Relaxed structures: P6/mmm ScB2(10-11) on P-3m1 CaCd2As2(0001)

5 cells of ScB2(10-11) on 4 of CaCd2As2(0001), with [4-51-3] along [11-20]; the film is strained by −1.3% and −3.1% in the plane and +0.5% along its normal. The learned potential PET-MAD placed the film on the substrate, for up to three pairs of terminations. DFT then relaxed up to 6 Å on each side of the interface, with the rest of the substrate held and the rest of the film rigid, and the same atoms of each slab alone.

The interface (32 As, 60 B, 16 Ca, 32 Cd and 30 Sc atoms), relaxed in r2SCAN+rVV10:
170
Lattice="8.7953 0 0 -4.3977 7.617 0 0 0 53.76" pbc="T T F"
Cd 2.197 1.271 7.027
Cd 6.595 1.271 7.027
Cd -0.002 5.08 7.027
Cd 4.396 5.08 7.027
As -0.004 2.54 7.597
As 4.393 2.54 7.597
As -2.203 6.349 7.597
As 2.194 6.349 7.597
Ca 0.002 0.005 9.401
Ca 4.4 0.005 9.401
Ca -2.197 3.813 9.401
Ca 2.201 3.813 9.401
As 2.198 1.27 11.082
As 6.596 1.27 11.082
As -0.001 5.078 11.082
As 4.397 5.078 11.082
Cd 0 2.539 11.994
Cd 4.398 2.539 11.994
Cd -2.199 6.348 11.994
Cd 2.199 6.348 11.994
Cd 2.199 1.27 13.9
Cd 6.597 1.27 13.9
Cd 0 5.078 13.9
Cd 4.398 5.078 13.9
As 0 2.539 14.838
As 4.398 2.539 14.838
As -2.199 6.348 14.838
As 2.199 6.348 14.838
Ca 0 0 16.525
Ca 4.398 0 16.525
Ca -2.199 3.808 16.525
Ca 2.199 3.808 16.525
As 2.199 1.27 18.211
As 6.597 1.27 18.211
As 0 5.078 18.211
As 4.398 5.078 18.211
Cd 0 2.539 19.149
Cd 4.398 2.539 19.149
Cd -2.199 6.348 19.149
Cd 2.199 6.348 19.149
Cd 2.199 1.27 21.055
Cd 6.597 1.27 21.055
Cd 0 5.078 21.055
Cd 4.398 5.078 21.055
As 0 2.539 21.993
As 4.398 2.539 21.993
As -2.199 6.348 21.993
As 2.199 6.348 21.993
Ca 0 0 23.68
Ca 4.398 0 23.68
Ca -2.199 3.808 23.68
Ca 2.199 3.808 23.68
As 2.199 1.27 25.366
As 6.597 1.27 25.366
As 0 5.078 25.366
As 4.398 5.078 25.366
Cd 0 2.539 26.304
Cd 4.398 2.539 26.304
Cd -2.199 6.348 26.304
Cd 2.199 6.348 26.304
Cd 2.199 1.27 28.21
Cd 6.597 1.27 28.21
Cd 0 5.078 28.21
Cd 4.398 5.078 28.21
As 0.012 2.52 29.143
As 4.378 2.538 29.117
As 2.223 6.335 29.112
As -2.201 6.361 29.164
Ca 6.585 3.797 30.741
Ca 0.085 7.595 30.727
Ca 2.098 3.844 30.861
Ca 4.386 7.599 30.853
As 6.582 1.312 32.328
As 4.312 4.593 32.553
As 0.145 5.37 32.57
Cd -0.373 2.963 33.423
Cd -2.35 5.832 33.432
Cd 2.632 6.511 33.378
As 1.747 1.144 33.456
Cd 4.296 1.914 33.55
B 2.318 2.23 35.577
Sc 3.598 4.418 35.588
B 4.957 0.681 35.688
Sc 6.238 2.831 35.745
B -0.335 3.672 35.676
B -2.934 5.273 35.716
Sc 0.867 5.867 35.666
B 3.148 6.751 35.678
Sc 0.021 1.256 35.786
Sc -1.718 7.41 35.814
B 3.923 1.945 36.181
B 1.278 3.441 36.187
B 4.765 6.474 36.247
B 6.531 0.383 36.253
B -1.366 4.942 36.264
B 7.109 1.371 37.641
B 4.463 2.907 37.611
B 1.842 4.405 37.601
B -0.794 5.926 37.642
B -3.451 7.464 37.63
Sc 4.803 0.442 38.034
Sc 2.179 1.956 37.99
Sc -0.451 3.477 38.031
Sc 5.693 4.998 38.03
Sc 3.042 6.529 38.021
B 6.054 2.593 38.342
B 3.418 4.115 38.335
B 0.784 5.626 38.345
B -1.856 7.164 38.346
B -0.1 1.066 38.36
B 3.082 0.491 39.798
B 0.45 2.007 39.807
B 6.601 3.533 39.798
B 3.961 5.057 39.797
B 1.328 6.574 39.801
Sc 6.959 1.101 40.14
Sc 4.32 2.634 40.139
Sc 1.688 4.149 40.136
Sc -0.955 5.674 40.143
Sc -3.6 7.195 40.15
B 4.677 0.196 40.519
B 2.038 1.72 40.519
B -0.6 3.243 40.519
B 5.556 4.766 40.519
B 2.918 6.29 40.519
B 5.224 1.145 41.964
B 2.586 2.668 41.964
B -0.053 4.191 41.964
B -2.692 5.715 41.964
B 3.465 7.238 41.964
Sc 2.935 0.231 42.319
Sc 0.297 1.754 42.319
Sc 6.453 3.278 42.319
Sc 3.815 4.801 42.319
Sc 1.176 6.324 42.319
B 6.813 0.849 42.672
B 4.175 2.372 42.672
B 1.536 3.896 42.672
B -1.103 5.419 42.672
B -3.741 6.942 42.672
B 1.194 0.26 44.136
B 7.351 1.783 44.136
B 4.713 3.307 44.136
B 2.074 4.83 44.136
B -0.565 6.354 44.136
Sc 5.066 0.874 44.431
Sc 2.427 2.397 44.431
Sc -0.211 3.921 44.431
Sc -2.85 5.444 44.431
Sc 3.307 6.967 44.431
B 0.136 1.471 44.844
B 6.293 2.995 44.844
B 3.654 4.518 44.844
B 1.016 6.041 44.844
B -1.623 7.565 44.844
B 3.354 0.951 46.317
B 0.716 2.475 46.317
B -1.923 3.998 46.317
B 4.234 5.521 46.317
B 1.595 7.045 46.317
Sc 1.057 0.025 46.709
Sc 7.214 1.548 46.709
Sc 4.575 3.071 46.709
Sc 1.936 4.595 46.709
Sc -0.702 6.118 46.709
B 4.96 0.685 46.792
B 2.321 2.209 46.792
B -0.318 3.732 46.792
B -2.956 5.256 46.792
B 3.2 6.779 46.792

The strained slab of P6/mmm ScB2(10-11) alone (60 B and 30 Sc atoms), relaxed in r2SCAN+rVV10:
90
Lattice="8.7953 0 0 -4.3977 7.617 0 0 0 25.6" pbc="T T F"
B 4.917 0.608 7.252
Sc 0.016 1.26 7.325
B 2.279 2.132 7.252
Sc 6.173 2.783 7.325
B -0.36 3.655 7.252
Sc 3.534 4.306 7.325
B 5.797 5.179 7.252
Sc 0.896 5.83 7.325
B 3.158 6.702 7.252
Sc -1.743 7.353 7.325
B 6.521 0.339 7.733
B 3.882 1.862 7.733
B 1.244 3.386 7.733
B -1.395 4.909 7.733
B 4.762 6.433 7.733
B 7.104 1.349 9.189
B 4.465 2.872 9.189
B 1.827 4.396 9.188
B -0.812 5.919 9.188
B -3.45 7.443 9.189
Sc 4.806 0.415 9.596
Sc 2.167 1.939 9.596
Sc -0.471 3.462 9.596
Sc 5.685 4.985 9.596
Sc 3.047 6.509 9.596
B -0.112 1.038 9.905
B 6.045 2.562 9.905
B 3.406 4.085 9.905
B 0.768 5.608 9.905
B -1.871 7.132 9.905
B 3.066 0.448 11.365
B 0.427 1.971 11.365
B 6.584 3.494 11.365
B 3.945 5.018 11.365
B 1.307 6.541 11.365
Sc 6.94 1.065 11.702
Sc 4.301 2.588 11.702
Sc 1.663 4.112 11.702
Sc -0.976 5.635 11.702
Sc -3.615 7.158 11.702
B 4.659 0.16 12.08
B 2.02 1.683 12.08
B -0.619 3.206 12.08
B 5.538 4.73 12.08
B 2.899 6.253 12.08
B 5.206 1.108 13.525
B 2.567 2.631 13.525
B -0.071 4.155 13.525
B -2.71 5.678 13.525
B 3.447 7.202 13.525
Sc 2.917 0.194 13.88
Sc 0.278 1.717 13.88
Sc 6.435 3.241 13.88
Sc 3.796 4.764 13.88
Sc 1.158 6.288 13.88
B 6.795 0.812 14.233
B 4.156 2.335 14.233
B 1.518 3.859 14.233
B -1.121 5.382 14.233
B -3.76 6.905 14.233
B 1.176 0.223 15.697
B 7.333 1.746 15.697
B 4.694 3.27 15.697
B 2.056 4.793 15.697
B -0.583 6.317 15.697
Sc 5.048 0.837 15.992
Sc 2.409 2.36 15.992
Sc -0.23 3.884 15.992
Sc -2.868 5.407 15.992
Sc 3.288 6.931 15.992
B 0.118 1.434 16.405
B 6.274 2.958 16.405
B 3.636 4.481 16.405
B 0.997 6.005 16.405
B -1.641 7.528 16.405
B 3.336 0.914 17.878
B 0.697 2.438 17.878
B -1.941 3.961 17.878
B 4.216 5.485 17.878
B 1.577 7.008 17.878
Sc 7.195 1.511 18.27
Sc 4.557 3.035 18.27
Sc 1.918 4.558 18.27
Sc -0.72 6.081 18.27
Sc -3.359 7.605 18.27
B 4.941 0.649 18.353
B 2.303 2.172 18.353
B -0.336 3.696 18.353
B -2.974 5.219 18.353
B 3.182 6.742 18.353
